Relaxed structures: P4/mmm TiAlN2(001) [rock salt (100)] on Fddd RuGa2(111)

8 cells of TiAlN2(001) on 3 of RuGa2(111), with [010] along [01-1]; the film is strained by +2.8% and −3.7% in the plane and +0.7% along its normal. The learned potential PET-MAD placed the film on the substrate, for up to three pairs of terminations. DFT then relaxed up to 6 Å on each side of the interface, with the rest of the substrate held and the rest of the film rigid, and the same atoms of each slab alone.

The interface (24 Al, 72 Ga, 48 N, 36 Ru and 24 Ti atoms), relaxed in r2SCAN+rVV10:
204
Lattice="-3.5316 4.7906 0 -10.6012 -4.7906 0 0 0 48" pbc="T T F"
Ga -8.222 -1.679 6.979
Ga -7.043 3.112 6.979
Ga -2.332 3.112 6.979
Ga -10.278 0.529 7.572
Ga -5.567 0.529 7.572
Ga -0.856 0.529 7.572
Ru -10.583 -1.922 8.009
Ru -5.872 -1.922 8.009
Ru -4.692 2.869 8.009
Ru -12.929 -0.054 9.047
Ru -8.218 -0.054 9.047
Ru -3.507 -0.054 9.047
Ga -8.207 -2.642 9.293
Ga -7.028 2.149 9.293
Ga -2.317 2.149 9.293
Ga -10.585 -0.572 10.127
Ga -5.875 -0.572 10.127
Ga -4.695 4.219 10.127
Ga -10.548 -3.131 10.483
Ga -9.368 1.66 10.483
Ga -4.657 1.66 10.483
Ga -12.918 -1.174 11.4
Ga -8.207 -1.174 11.4
Ga -3.496 -1.174 11.4
Ru -11.751 1.074 11.741
Ru -7.04 1.074 11.741
Ru -2.329 1.074 11.741
Ru -10.588 -1.757 12.63
Ru -5.877 -1.757 12.63
Ru -4.698 3.034 12.63
Ga -10.607 -4.293 12.928
Ga -9.428 0.498 12.928
Ga -4.717 0.498 12.928
Ga -8.252 -2.332 13.852
Ga -7.072 2.459 13.852
Ga -2.361 2.459 13.852
Ga -11.749 -0.09 14.178
Ga -7.038 -0.09 14.178
Ga -2.327 -0.09 14.178
Ga -10.573 -2.92 15.101
Ga -9.393 1.87 15.101
Ga -4.683 1.871 15.101
Ru -9.412 -0.665 15.399
Ru -4.701 -0.665 15.399
Ru -3.522 4.125 15.399
Ru -8.236 -3.495 16.323
Ru -7.057 1.295 16.323
Ru -2.346 1.295 16.323
Ga -11.786 -1.241 16.621
Ga -7.075 -1.241 16.621
Ga -5.896 3.55 16.621
Ga -10.61 -4.071 17.544
Ga -9.431 0.72 17.544
Ga -4.72 0.72 17.544
Ga -9.397 -1.829 17.871
Ga -4.686 -1.829 17.871
Ga -3.506 2.962 17.871
Ga -11.752 0.132 18.794
Ga -7.041 0.132 18.794
Ga -2.33 0.132 18.794
Ru -11.771 -2.404 19.092
Ru -7.06 -2.404 19.092
Ru -5.881 2.386 19.092
Ru -9.415 -0.444 20.015
Ru -4.704 -0.444 20.015
Ru -3.525 4.347 20.015
Ga -9.434 -2.98 20.314
Ga -8.255 1.811 20.314
Ga -3.544 1.811 20.314
Ga -11.79 -1.019 21.237
Ga -7.079 -1.019 21.237
Ga -2.368 -1.019 21.237
Ga -10.576 1.223 21.563
Ga -5.865 1.223 21.563
Ga -1.154 1.223 21.563
Ga -9.4 -1.607 22.486
Ga -4.689 -1.607 22.486
Ga -3.51 3.183 22.486
Ru -9.419 -4.143 22.785
Ru -8.239 0.648 22.785
Ru -3.528 0.648 22.785
Ru -11.773 -2.171 23.695
Ru -7.063 -2.172 23.698
Ru -5.888 2.617 23.686
Ga -10.616 0.074 24.002
Ga -5.907 0.08 24.012
Ga -1.183 0.083 24.009
Ga -9.46 -2.769 24.924
Ga -8.268 2.039 24.913
Ga -3.554 2.024 24.917
Ga -12.928 -0.538 25.292
Ga -8.242 -0.529 25.262
Ga -3.523 -0.522 25.269
Ga -10.641 1.535 26.097
Ga -5.9 1.546 26.127
Ga -1.2 1.569 26.131
Ru -10.573 -1.054 26.417
Ru -5.904 -1.074 26.433
Ru -4.7 3.743 26.355
Ru -9.4 -3.94 27.44
Ru -3.586 0.828 27.438
Ru -8.2 0.854 27.451
Ga -8.46 -1.625 27.825
Ga -3.772 -1.618 27.827
Ga -2.639 3.184 27.869
Ga -1.265 0.415 28.316
Ga -10.529 0.508 28.353
Ga -5.898 0.47 28.417
Ti -8.167 0.778 30.066
Ti -8.607 -3.445 30.402
Ti -4.082 0.17 30.393
Ti -1.954 1.945 30.433
Ti -6.354 -1.66 30.505
Ti -5.884 2.58 30.511
Ti -3.65 4.362 30.501
N -4.367 -1.944 30.617
N -8.345 -1.321 30.592
Ti -10.347 -1.075 30.59
N -6.159 0.463 30.581
N -10.544 -3.109 30.735
N -12.295 -0.749 30.698
N -2.156 -0.173 30.695
N -10.097 1.083 30.656
N -3.916 2.264 30.694
Al -4.367 -1.965 32.589
N -6.356 -1.615 32.641
Al -8.33 -1.295 32.594
Al -12.317 -0.734 32.648
Al -2.162 -0.125 32.639
Al -6.153 0.469 32.569
Al -10.088 1.063 32.611
Al -3.913 2.244 32.634
N -8.545 -3.423 32.682
Al -10.542 -3.147 32.658
N -10.311 -1.012 32.685
N -4.164 0.158 32.666
N -8.115 0.763 32.706
N -1.931 1.954 32.694
N -5.917 2.538 32.658
N -3.701 4.354 32.691
Ti -8.553 -3.42 34.747
Ti -6.35 -1.625 34.739
Ti -4.151 0.162 34.742
Ti -5.917 2.549 34.746
N -10.545 -3.129 34.781
N -4.367 -1.933 34.779
N -8.335 -1.33 34.787
Ti -10.318 -1.03 34.752
N -12.311 -0.733 34.781
N -2.161 -0.139 34.777
N -6.132 0.463 34.798
Ti -8.115 0.763 34.756
N -10.102 1.067 34.79
Ti -1.938 1.956 34.757
N -3.926 2.257 34.779
Ti -3.698 4.355 34.757
N -8.561 -3.429 36.864
Al -10.548 -3.129 36.864
Al -4.364 -1.932 36.864
N -6.352 -1.632 36.864
Al -8.339 -1.333 36.864
N -10.326 -1.033 36.864
Al -12.314 -0.734 36.864
Al -2.155 -0.135 36.864
N -4.143 0.164 36.864
Al -6.13 0.464 36.864
N -8.117 0.763 36.864
Al -10.105 1.062 36.864
N -1.934 1.961 36.864
Al -3.921 2.26 36.864
N -5.909 2.56 36.864
N -3.7 4.356 36.864
Ti -8.561 -3.43 38.955
N -10.548 -3.13 38.95
N -4.365 -1.933 38.95
Ti -6.352 -1.634 38.955
N -8.339 -1.334 38.95
Ti -10.327 -1.035 38.955
N -12.314 -0.735 38.95
N -2.156 -0.136 38.95
Ti -4.143 0.163 38.955
N -6.13 0.463 38.95
Ti -8.118 0.762 38.955
N -10.105 1.062 38.95
Ti -1.935 1.959 38.955
N -3.922 2.259 38.95
Ti -5.909 2.558 38.955
Ti -3.7 4.354 38.955
Al -10.549 -3.128 41.035
Al -4.365 -1.93 41.035
Al -8.34 -1.331 41.035
Al -12.314 -0.732 41.035
Al -2.156 -0.134 41.035
Al -6.131 0.465 41.035
Al -10.106 1.064 41.035
Al -3.922 2.262 41.035
N -8.564 -3.43 41.122
N -6.355 -1.634 41.122
N -10.33 -1.035 41.122
N -4.147 0.163 41.122
N -8.121 0.762 41.122
N -1.938 1.959 41.122
N -5.912 2.558 41.122
N -3.704 4.355 41.122

The strained slab of P4/mmm TiAlN2(001) [rock salt (100)] alone (24 Al, 48 N and 24 Ti atoms), relaxed in r2SCAN+rVV10:
96
Lattice="-3.5316 4.7906 0 -10.6012 -4.7906 0 0 0 24" pbc="T T F"
N -10.56 -3.118 6.716
N -4.376 -1.92 6.716
N -8.351 -1.322 6.716
N -12.325 -0.723 6.716
N -2.167 -0.124 6.716
N -6.142 0.475 6.716
N -10.117 1.074 6.716
N -3.933 2.271 6.716
Ti -8.573 -3.418 6.767
Ti -6.364 -1.621 6.767
Ti -10.338 -1.022 6.767
Ti -4.155 0.175 6.767
Ti -8.13 0.775 6.767
Ti -1.946 1.972 6.767
Ti -5.921 2.571 6.767
Ti -3.712 4.367 6.767
N -8.572 -3.417 8.793
Al -10.559 -3.118 8.803
Al -4.376 -1.92 8.803
N -6.363 -1.621 8.793
Al -8.351 -1.321 8.803
N -10.338 -1.022 8.793
Al -12.325 -0.722 8.803
Al -2.167 -0.123 8.803
N -4.154 0.176 8.793
Al -6.142 0.475 8.803
N -8.129 0.775 8.793
Al -10.116 1.074 8.803
N -1.945 1.972 8.793
Al -3.933 2.272 8.803
N -5.92 2.571 8.793
N -3.711 4.368 8.793
Ti -8.572 -3.417 10.9
N -10.559 -3.118 10.889
N -4.375 -1.92 10.889
Ti -6.363 -1.62 10.9
N -8.35 -1.321 10.889
Ti -10.337 -1.022 10.9
N -12.325 -0.722 10.889
N -2.166 -0.123 10.889
Ti -4.154 0.176 10.9
N -6.141 0.475 10.889
Ti -8.128 0.775 10.9
N -10.116 1.074 10.889
Ti -1.945 1.973 10.9
N -3.932 2.272 10.889
Ti -5.92 2.571 10.9
Ti -3.711 4.368 10.9
N -8.571 -3.417 12.991
Al -10.558 -3.117 12.991
Al -4.375 -1.92 12.991
N -6.362 -1.62 12.991
Al -8.349 -1.321 12.991
N -10.337 -1.021 12.991
Al -12.324 -0.722 12.991
Al -2.166 -0.123 12.991
N -4.153 0.176 12.991
Al -6.141 0.476 12.991
N -8.128 0.775 12.991
Al -10.115 1.075 12.991
N -1.944 1.973 12.991
Al -3.932 2.272 12.991
N -5.919 2.572 12.991
N -3.71 4.368 12.991
Ti -8.572 -3.418 15.082
N -10.559 -3.118 15.077
N -4.375 -1.92 15.077
Ti -6.363 -1.622 15.082
N -8.35 -1.322 15.077
Ti -10.337 -1.023 15.082
N -12.324 -0.723 15.077
N -2.166 -0.124 15.077
Ti -4.154 0.175 15.082
N -6.141 0.475 15.077
Ti -8.128 0.774 15.082
N -10.116 1.074 15.077
Ti -1.945 1.971 15.082
N -3.932 2.271 15.077
Ti -5.92 2.57 15.082
Ti -3.711 4.367 15.082
N -8.575 -3.418 17.249
Al -10.559 -3.116 17.162
Al -4.376 -1.918 17.162
N -6.366 -1.621 17.249
Al -8.35 -1.319 17.162
N -10.341 -1.023 17.249
Al -12.325 -0.72 17.162
Al -2.167 -0.121 17.162
N -4.157 0.175 17.249
Al -6.141 0.477 17.162
N -8.132 0.774 17.249
Al -10.116 1.076 17.162
N -1.948 1.972 17.249
Al -3.933 2.274 17.162
N -5.923 2.57 17.249
N -3.714 4.367 17.249

The interface (24 Al, 72 Ga, 48 N, 36 Ru and 24 Ti atoms), relaxed in r2SCAN+rVV10:
204
Lattice="-3.5316 4.7906 0 -10.6012 -4.7906 0 0 0 48" pbc="T T F"
Ga -8.222 -1.679 6.987
Ga -7.043 3.112 6.987
Ga -2.332 3.112 6.987
Ga -10.278 0.529 7.581
Ga -5.567 0.529 7.581
Ga -0.856 0.529 7.581
Ru -10.583 -1.922 8.017
Ru -5.872 -1.922 8.017
Ru -4.692 2.869 8.017
Ru -12.929 -0.054 9.056
Ru -8.218 -0.054 9.056
Ru -3.507 -0.054 9.056
Ga -8.207 -2.642 9.301
Ga -7.028 2.149 9.301
Ga -2.317 2.149 9.301
Ga -10.585 -0.572 10.136
Ga -5.875 -0.572 10.136
Ga -4.695 4.219 10.136
Ga -10.548 -3.131 10.491
Ga -9.368 1.66 10.491
Ga -4.657 1.66 10.491
Ga -12.918 -1.174 11.409
Ga -8.207 -1.174 11.409
Ga -3.496 -1.174 11.409
Ru -11.751 1.074 11.749
Ru -7.04 1.074 11.749
Ru -2.329 1.074 11.749
Ru -10.588 -1.757 12.638
Ru -5.877 -1.757 12.638
Ru -4.698 3.034 12.638
Ga -10.607 -4.293 12.937
Ga -9.428 0.498 12.937
Ga -4.717 0.498 12.937
Ga -8.252 -2.332 13.86
Ga -7.072 2.459 13.86
Ga -2.361 2.459 13.86
Ga -11.749 -0.09 14.186
Ga -7.038 -0.09 14.186
Ga -2.327 -0.09 14.186
Ga -10.573 -2.92 15.109
Ga -9.393 1.87 15.109
Ga -4.683 1.871 15.109
Ru -9.412 -0.665 15.408
Ru -4.701 -0.665 15.408
Ru -3.522 4.125 15.408
Ru -8.236 -3.495 16.331
Ru -7.057 1.295 16.331
Ru -2.346 1.295 16.331
Ga -11.786 -1.241 16.63
Ga -7.075 -1.241 16.63
Ga -5.896 3.55 16.63
Ga -10.61 -4.071 17.553
Ga -9.431 0.72 17.553
Ga -4.72 0.72 17.553
Ga -9.397 -1.829 17.879
Ga -4.686 -1.829 17.879
Ga -3.506 2.962 17.879
Ga -11.752 0.132 18.802
Ga -7.041 0.132 18.802
Ga -2.33 0.132 18.802
Ru -11.771 -2.404 19.101
Ru -7.06 -2.404 19.101
Ru -5.881 2.386 19.101
Ru -9.415 -0.444 20.024
Ru -4.704 -0.444 20.024
Ru -3.525 4.347 20.024
Ga -9.434 -2.98 20.322
Ga -8.255 1.811 20.322
Ga -3.544 1.811 20.322
Ga -11.79 -1.019 21.245
Ga -7.079 -1.019 21.245
Ga -2.368 -1.019 21.245
Ga -10.576 1.223 21.572
Ga -5.865 1.223 21.572
Ga -1.154 1.223 21.572
Ga -9.4 -1.607 22.495
Ga -4.689 -1.607 22.495
Ga -3.51 3.183 22.495
Ru -9.419 -4.143 22.793
Ru -8.239 0.648 22.793
Ru -3.528 0.648 22.793
Ru -11.766 -2.177 23.692
Ru -7.065 -2.169 23.704
Ru -5.894 2.608 23.7
Ga -10.605 0.084 24.015
Ga -5.91 0.063 23.993
Ga -1.187 0.081 24.021
Ga -9.416 -2.76 24.928
Ga -3.505 2.027 24.917
Ga -8.274 2.073 24.903
Ga -12.935 -0.52 25.24
Ga -3.51 -0.502 25.25
Ga -8.22 -0.49 25.312
Ga -5.871 1.49 26.069
Ga -10.548 1.503 26.166
Ga -1.163 1.524 26.176
Ru -10.576 -1.048 26.368
Ru -5.874 -1.049 26.416
Ru -4.714 3.675 26.386
Ru -9.474 -3.983 27.424
Ru -3.45 0.828 27.441
Ga -8.457 -1.719 27.717
Ga -3.726 -1.653 27.697
Ru -8.291 0.755 27.735
Ga -2.589 3.137 27.78
Ga -1.143 0.249 28.395
Ga -10.781 0.317 28.416
Ga -5.755 0.565 28.368
Al -9.857 -3.781 30.001
Al -2.978 0.732 30.086
Al -8.833 -0.429 30.185
Al -7.386 2.011 30.246
N -1.075 0.202 30.565
N -9.947 -2.011 30.742
N -3.733 -0.95 30.804
N -2.889 2.515 30.849
Al -7.204 -2.943 30.897
Al -11.766 -1.559 30.867
N -7.222 -1.09 30.868
N -11.802 0.306 30.86
N -5.635 1.448 30.855
Al -4.663 3.106 30.86
Al -5.511 -0.435 30.964
N -8.962 1.325 31.031
Ti -9.672 -2.335 32.817
Ti -1.221 0.589 32.797
Ti -3.472 -1.119 32.925
N -4.99 3.315 32.911
N -11.639 -2.066 32.986
N -5.454 -0.874 33.042
Ti -7.471 -0.63 32.95
Ti -11.465 0.063 33.04
Ti -5.272 1.272 33.021
Ti -9.104 1.703 33.029
Ti -2.997 2.926 33.011
N -7.643 -2.714 33.052
N -9.907 -4.453 33.179
N -9.438 -0.317 33.212
N -3.234 0.885 33.187
N -7.204 1.506 33.244
Al -9.892 -4.451 35.115
Al -7.664 -2.682 35.103
N -9.659 -2.386 35.147
Al -11.629 -2.108 35.093
N -3.453 -1.184 35.145
Al -5.452 -0.895 35.096
Al -9.427 -0.336 35.143
N -1.258 0.602 35.138
Al -3.231 0.888 35.127
N -3.024 2.998 35.143
Al -5.005 3.33 35.12
N -7.419 -0.631 35.153
N -11.429 0.003 35.165
N -5.226 1.222 35.164
Al -7.212 1.515 35.163
N -9.213 1.814 35.178
N -7.662 -2.69 37.248
Ti -9.649 -2.391 37.248
N -11.636 -2.092 37.248
Ti -3.466 -1.193 37.248
N -5.453 -0.894 37.248
Ti -7.44 -0.595 37.248
N -9.428 -0.295 37.248
Ti -11.415 0.004 37.248
N -13.402 0.304 37.248
Ti -1.257 0.603 37.248
N -3.244 0.903 37.248
Ti -5.231 1.202 37.248
N -7.219 1.501 37.248
Ti -9.206 1.801 37.248
Ti -3.023 2.998 37.248
N -5.01 3.298 37.248
Al -7.662 -2.69 39.334
N -9.65 -2.391 39.333
Al -11.637 -2.091 39.334
N -3.467 -1.193 39.333
Al -5.453 -0.894 39.334
N -7.441 -0.594 39.333
Al -9.428 -0.295 39.334
N -11.416 0.004 39.333
Al -13.403 0.304 39.334
N -1.258 0.603 39.333
Al -3.244 0.903 39.334
N -5.232 1.202 39.333
Al -7.219 1.502 39.334
N -9.207 1.801 39.333
N -3.023 2.999 39.333
Al -5.01 3.298 39.334
Ti -9.652 -2.392 41.346
Ti -3.468 -1.194 41.346
Ti -7.443 -0.596 41.346
Ti -11.418 0.003 41.346
Ti -1.26 0.602 41.346
Ti -5.234 1.201 41.346
Ti -9.209 1.8 41.346
Ti -3.025 2.997 41.346
N -7.663 -2.691 41.398
N -11.638 -2.092 41.398
N -5.454 -0.895 41.398
N -9.429 -0.296 41.398
N -13.404 0.303 41.398
N -3.245 0.902 41.398
N -7.22 1.501 41.398
N -5.011 3.297 41.398

The strained slab of P4/mmm TiAlN2(001) [rock salt (100)] alone (24 Al, 48 N and 24 Ti atoms), relaxed in r2SCAN+rVV10:
96
Lattice="-3.5316 4.7906 0 -10.6012 -4.7906 0 0 0 24" pbc="T T F"
N -9.65 -2.381 6.722
N -3.467 -1.183 6.722
N -7.442 -0.584 6.722
N -11.417 0.015 6.722
N -1.258 0.614 6.722
N -5.233 1.213 6.722
N -9.207 1.811 6.722
N -3.023 3.009 6.722
Al -7.663 -2.679 6.829
Al -11.637 -2.08 6.829
Al -5.454 -0.883 6.829
Al -9.429 -0.284 6.829
Al -13.404 0.315 6.829
Al -3.245 0.914 6.829
Al -7.22 1.513 6.829
Al -5.011 3.309 6.829
N -7.663 -2.68 8.885
Ti -9.65 -2.38 8.89
N -11.637 -2.081 8.885
Ti -3.467 -1.183 8.89
N -5.454 -0.883 8.885
Ti -7.441 -0.584 8.89
N -9.428 -0.284 8.885
Ti -11.416 0.015 8.89
N -13.403 0.314 8.885
Ti -1.258 0.614 8.89
N -3.245 0.913 8.885
Ti -5.232 1.213 8.89
N -7.22 1.512 8.885
Ti -9.207 1.812 8.89
Ti -3.024 3.009 8.89
N -5.011 3.309 8.885
Al -7.663 -2.68 10.992
N -9.65 -2.38 10.999
Al -11.637 -2.081 10.992
N -3.466 -1.182 10.999
Al -5.454 -0.883 10.992
N -7.441 -0.584 10.999
Al -9.428 -0.284 10.992
N -11.415 0.015 10.999
Al -13.403 0.315 10.992
N -1.257 0.614 10.999
Al -3.245 0.913 10.992
N -5.232 1.213 10.999
Al -7.219 1.512 10.992
N -9.207 1.812 10.999
N -3.023 3.009 10.999
Al -5.011 3.309 10.992
N -7.662 -2.68 13.097
Ti -9.65 -2.38 13.097
N -11.637 -2.081 13.097
Ti -3.466 -1.182 13.097
N -5.453 -0.883 13.097
Ti -7.441 -0.584 13.097
N -9.428 -0.284 13.097
Ti -11.415 0.015 13.097
N -13.403 0.315 13.097
Ti -1.257 0.614 13.097
N -3.244 0.913 13.097
Ti -5.232 1.213 13.097
N -7.219 1.512 13.097
Ti -9.207 1.812 13.097
Ti -3.023 3.009 13.097
N -5.01 3.309 13.097
Al -7.663 -2.679 15.183
N -9.651 -2.38 15.182
Al -11.637 -2.08 15.183
N -3.467 -1.182 15.182
Al -5.454 -0.883 15.183
N -7.442 -0.583 15.182
Al -9.428 -0.284 15.183
N -11.416 0.015 15.182
Al -13.403 0.315 15.183
N -1.258 0.614 15.182
Al -3.245 0.914 15.183
N -5.233 1.213 15.182
Al -7.22 1.513 15.183
N -9.207 1.812 15.182
N -3.024 3.009 15.182
Al -5.011 3.309 15.183
N -7.664 -2.68 17.247
Ti -9.652 -2.381 17.195
N -11.638 -2.081 17.247
Ti -3.469 -1.183 17.195
N -5.455 -0.884 17.247
Ti -7.443 -0.585 17.195
N -9.429 -0.285 17.247
Ti -11.418 0.014 17.195
N -13.404 0.314 17.247
Ti -1.26 0.613 17.195
N -3.246 0.913 17.247
Ti -5.235 1.212 17.195
N -7.221 1.512 17.247
Ti -9.209 1.811 17.195
Ti -3.026 3.008 17.195
N -5.012 3.308 17.247
